Relaxed surfaces of YInTe3 (Cmc21)

Miller indices refer to the conventional cell with roughly a = 4.4 Å, b = 22.3 Å, c = 7.2 Å. A slab's termination, or an adsorbate's site, needn't be the most stable one. Unless it was free, the lattice is the bulk crystal's, which may come from another functional.

A (010) slab (2 In, 6 Te and 2 Y atoms), relaxed in r2SCAN+rVV10:
10
Lattice="4.4049 0 0 0 7.2506 0 0 0 24.024" pbc="T T F"
Te 0 5.555 7.664
Te 2.202 2.187 8.615
In 2.202 6.719 8.993
Y 0 3.653 10.095
Te 2.202 5.359 11.497
Te 0 1.734 12.527
Y 2.202 0.028 13.929
In 0 3.094 15.031
Te 0 5.812 15.409
Te 2.202 1.93 16.36

A (010) slab with CO added as an adsorbate (1 C, 4 In, 1 O, 12 Te and 4 Y atoms), relaxed in r2SCAN+rVV10 with the first 10 atoms held:
22
Lattice="4.4049 7.2506 0 -4.4049 7.2506 0 0 0 24.024" pbc="T T F"
Te 0 5.555 6.414
Te 0 12.805 6.414
Te -2.202 9.438 7.365
Te 2.202 9.438 7.365
In -2.202 6.719 7.743
In 2.202 6.719 7.743
Y 0 3.653 8.845
Y 0 10.904 8.845
Te -2.202 5.359 10.247
Te 2.202 5.359 10.247
Te 0.013 1.723 11.273
Te 0.013 8.984 11.284
Y -2.189 7.278 12.685
Y 2.219 7.273 12.678
In 0.014 3.06 13.789
In 0.028 10.324 13.798
Te 0.015 5.777 14.115
Te 0.017 13.041 14.134
Te -2.181 9.177 15.13
Te 2.223 9.151 15.127
C -2.124 5.349 17.224
O -1.992 6.326 17.771
